Relaxed surfaces of LuFeSi2 (Cmcm)

Miller indices refer to the conventional cell with roughly a = 3.8 Å, b = 17.2 Å, c = 3.9 Å. A slab's termination, or an adsorbate's site, needn't be the most stable one. Unless it was free, the lattice is the bulk crystal's, which may come from another functional.

A (010) slab (8 Fe, 8 Lu and 16 Si atoms, net moment 1 μB), relaxed in r2SCAN with the first 14 atoms held:
32
Lattice="3.9132 0 0 0 7.5938 0 0 0 31.326" pbc="T T F"
Fe 2.935 0 12.506
Fe 0.978 1.898 12.546
Fe 2.935 3.797 12.506
Fe 0.978 5.695 12.546
Si 2.935 1.898 13.9
Si 2.935 5.695 13.9
Lu 0.978 0 15.109
Lu 0.978 3.797 15.109
Si 2.935 1.898 16.217
Si 2.935 5.695 16.217
Si 0.978 1.898 17.432
Si 0.978 5.695 17.432
Lu 2.935 0 18.539
Lu 2.935 3.797 18.539
Si 2.935 0.67 7.529
Si 2.935 3.127 7.529
Si 0.978 0.018 8.72
Si 0.978 3.779 8.72
Lu 2.935 5.695 9.887
Lu 2.935 1.898 10.184
Si 0.978 3.812 11.103
Si 0.978 7.579 11.103
Si 0.978 1.898 19.751
Si 0.978 5.695 19.752
Fe 2.935 1.898 21.113
Fe 2.935 5.695 21.115
Fe 0.978 0 21.153
Fe 0.978 3.797 21.153
Si 2.935 0 22.7
Si 2.935 3.797 22.7
Lu 0.978 1.898 23.383
Lu 0.978 5.695 23.383

A (150) slab (20 Fe, 20 Lu and 40 Si atoms), relaxed in r2SCAN:
80
Lattice="3.9132 0 0 0 25.6129 0 0 0 26.68" pbc="T T F"
Si 0.978 9.421 7.589
Si 0.978 22.228 7.589
Si 2.935 1.63 7.849
Si 2.935 14.437 7.849
Fe 2.935 3.935 8.042
Fe 2.935 16.741 8.042
Lu 0.978 12.462 8.31
Lu 0.978 25.269 8.31
Si 0.978 5.119 8.411
Lu 2.935 7.343 8.378
Si 0.978 17.926 8.411
Lu 2.935 20.149 8.378
Si 2.935 10.313 8.541
Si 2.935 23.12 8.541
Fe 0.978 2.678 8.88
Fe 0.978 15.485 8.88
Fe 2.935 1.367 10.214
Fe 2.935 14.173 10.214
Si 0.978 6.584 10.334
Si 0.978 19.391 10.334
Si 2.935 11.785 10.394
Si 2.935 24.591 10.394
Lu 2.935 4.457 10.792
Lu 0.978 9.592 10.783
Lu 2.935 17.264 10.792
Lu 0.978 22.398 10.783
Si 0.978 2.233 11.169
Si 2.935 7.449 11.241
Si 0.978 15.039 11.169
Si 2.935 20.256 11.241
Fe 0.978 12.699 11.399
Fe 0.978 25.505 11.399
Fe 2.935 11.35 12.717
Fe 2.935 24.157 12.717
Si 0.978 3.807 12.893
Si 0.978 16.614 12.893
Si 2.935 9.013 12.969
Si 2.935 21.819 12.969
Lu 2.935 1.65 13.332
Lu 0.978 6.793 13.348
Lu 2.935 14.457 13.332
Lu 0.978 19.599 13.348
Si 0.978 12.236 13.711
Si 0.978 25.043 13.711
Si 2.935 4.636 13.787
Si 2.935 17.442 13.787
Fe 0.978 9.899 13.963
Fe 0.978 22.706 13.963
Fe 2.935 8.55 15.281
Fe 2.935 21.357 15.281
Si 0.978 0.994 15.439
Si 0.978 13.8 15.439
Si 2.935 6.21 15.511
Si 2.935 19.016 15.511
Lu 0.978 3.986 15.888
Lu 2.935 11.658 15.897
Lu 0.978 16.792 15.888
Lu 2.935 24.464 15.897
Si 2.935 1.859 16.346
Si 0.978 9.465 16.286
Si 2.935 14.665 16.346
Si 0.978 22.271 16.286
Fe 0.978 7.076 16.466
Fe 0.978 19.883 16.466
Fe 2.935 5.765 17.8
Fe 2.935 18.571 17.8
Si 0.978 10.936 18.139
Si 0.978 23.743 18.139
Lu 0.978 1.1 18.302
Si 2.935 3.324 18.269
Lu 0.978 13.907 18.302
Si 2.935 16.13 18.269
Lu 2.935 8.787 18.37
Lu 2.935 21.594 18.37
Fe 0.978 4.508 18.638
Fe 0.978 17.314 18.638
Si 0.978 6.813 18.831
Si 0.978 19.619 18.831
Si 2.935 11.828 19.091
Si 2.935 24.634 19.091

A (170) slab (24 Fe, 24 Lu and 48 Si atoms, net moment 0.9 μB), relaxed in r2SCAN with the first 40 atoms held:
96
Lattice="3.9132 0 0 0 31.6547 0 0 0 29.7931" pbc="T T F"
Fe 0.978 3.918 12.881
Si 0.978 10.715 12.903
Fe 0.978 19.745 12.881
Si 0.978 26.543 12.903
Si 0.978 6.269 13.021
Lu 2.935 8.52 13.005
Si 0.978 22.096 13.021
Lu 2.935 24.347 13.005
Lu 0.978 13.571 13.822
Si 2.935 15.822 13.807
Lu 0.978 29.398 13.822
Si 2.935 31.649 13.807
Fe 2.935 2.345 13.946
Si 2.935 11.375 13.924
Fe 2.935 18.173 13.946
Si 2.935 27.203 13.924
Fe 0.978 0.73 14.944
Fe 0.978 16.557 14.944
Si 0.978 7.527 14.966
Si 0.978 23.355 14.966
Si 0.978 3.081 15.083
Lu 2.935 5.332 15.067
Si 0.978 18.908 15.083
Lu 2.935 21.159 15.067
Lu 0.978 10.383 15.885
Si 2.935 12.634 15.869
Lu 0.978 26.21 15.885
Si 2.935 28.461 15.869
Si 2.935 8.187 15.986
Fe 2.935 14.985 16.008
Si 2.935 24.015 15.986
Fe 2.935 30.812 16.008
Si 0.978 4.339 17.028
Fe 0.978 13.369 17.006
Si 0.978 20.167 17.028
Fe 0.978 29.196 17.006
Lu 2.935 2.144 17.13
Si 0.978 15.72 17.145
Lu 2.935 17.971 17.13
Si 0.978 31.547 17.145
Si 2.935 25.242 7.544
Lu 0.978 23.324 7.877
Fe 2.935 27.468 8.149
Si 0.978 1.297 8.582
Si 0.978 28.578 8.695
Fe 0.978 26.105 8.779
Lu 2.935 30.775 9.014
Si 2.935 22.149 9.558
Si 2.935 2.026 9.662
Si 2.935 6.204 9.652
Lu 0.978 4.18 9.785
Fe 2.935 24.604 9.865
Lu 0.978 20.15 9.992
Fe 2.935 8.452 10.211
Si 0.978 13.948 10.649
Fe 0.978 7.072 10.829
Si 0.978 9.56 10.769
Fe 0.978 22.947 10.827
Si 0.978 29.708 10.828
Lu 2.935 27.542 10.949
Si 0.978 25.28 10.963
Lu 2.935 11.758 11.075
Si 2.935 18.889 11.594
Lu 0.978 0.944 11.749
Si 2.935 3.176 11.733
Si 2.935 14.648 11.753
Si 2.935 30.412 11.848
Fe 2.935 5.56 11.94
Lu 0.978 16.812 11.89
Fe 2.935 21.344 11.901
Lu 0.978 7.155 17.818
Lu 0.978 23.028 17.949
Si 2.935 25.281 17.943
Si 2.935 9.36 18.114
Fe 2.935 11.851 18.073
Si 2.935 20.858 18.068
Fe 2.935 27.613 18.067
Si 2.935 4.966 18.204
Fe 0.978 10.467 18.686
Fe 0.978 25.966 19.028
Lu 2.935 30.462 18.987
Lu 2.935 14.738 19.119
Si 0.978 1.168 19.171
Si 0.978 16.899 19.211
Si 0.978 28.347 19.225
Si 0.978 12.708 19.284
Lu 0.978 19.797 19.875
Fe 2.935 24.473 20.133
Si 2.935 21.991 20.205
Si 2.935 17.618 20.302
Si 2.935 1.286 20.542
Fe 0.978 23.104 20.752
Lu 2.935 27.394 21.171
Si 0.978 25.345 21.32
Si 0.978 29.592 21.31
Si 2.935 30.853 21.858

A (061) slab (20 Fe, 20 Lu and 40 Si atoms), relaxed in r2SCAN:
80
Lattice="3.7969 0 0 0 29.1013 0 0 0 25.6759" pbc="T T F"
Si 0 12.318 7.661
Si 1.898 26.868 7.661
Si 1.898 2.025 7.985
Fe 0 10.019 8.016
Lu 1.898 14.403 7.991
Si 0 16.576 7.985
Fe 1.898 24.57 8.016
Lu 0 28.953 7.991
Si 1.898 4.381 8.153
Si 0 18.932 8.153
Si 1.898 8.807 8.555
Si 0 23.358 8.555
Lu 0 6.541 8.668
Lu 1.898 21.092 8.668
Fe 1.898 11.328 8.843
Fe 0 25.879 8.843
Si 1.898 0.745 9.98
Fe 0 12.878 9.995
Si 0 15.295 9.98
Fe 1.898 27.428 9.995
Lu 0 2.962 10.13
Lu 1.898 17.513 10.13
Si 1.898 5.154 10.376
Si 0 19.705 10.376
Si 1.898 7.497 10.563
Si 0 22.048 10.563
Lu 0 9.732 10.858
Lu 1.898 24.282 10.858
Si 1.898 12.03 11.08
Si 0 26.581 11.08
Fe 1.898 14.405 11.153
Fe 0 28.956 11.153
Fe 1.898 1.415 12.243
Fe 0 15.966 12.243
Si 1.898 3.792 12.273
Si 0 18.343 12.273
Lu 0 6.098 12.471
Lu 1.898 20.649 12.471
Si 1.898 8.315 12.731
Si 0 22.866 12.731
Si 1.898 10.628 12.944
Si 0 25.179 12.944
Lu 0 12.845 13.205
Lu 1.898 27.396 13.205
Si 0 0.6 13.403
Fe 0 2.977 13.432
Si 1.898 15.151 13.403
Fe 1.898 17.528 13.432
Fe 1.898 4.538 14.523
Fe 0 19.089 14.523
Si 1.898 6.913 14.596
Si 0 21.464 14.596
Lu 0 9.212 14.817
Lu 1.898 23.762 14.817
Si 1.898 11.446 15.113
Si 0 25.997 15.113
Si 1.898 13.789 15.3
Si 0 28.34 15.3
Lu 1.898 1.43 15.546
Lu 0 15.981 15.546
Si 0 3.648 15.695
Fe 0 6.065 15.681
Si 1.898 18.199 15.695
Fe 1.898 20.616 15.681
Fe 1.898 7.615 16.833
Fe 0 22.166 16.833
Lu 0 12.402 17.008
Lu 1.898 26.953 17.008
Si 1.898 10.136 17.12
Si 0 24.687 17.12
Si 0 0.012 17.523
Si 1.898 14.562 17.523
Si 0 2.367 17.691
Lu 1.898 4.541 17.685
Fe 0 8.924 17.66
Si 1.898 16.918 17.691
Lu 0 19.091 17.685
Fe 1.898 23.475 17.66
Si 0 6.626 18.015
Si 1.898 21.176 18.015
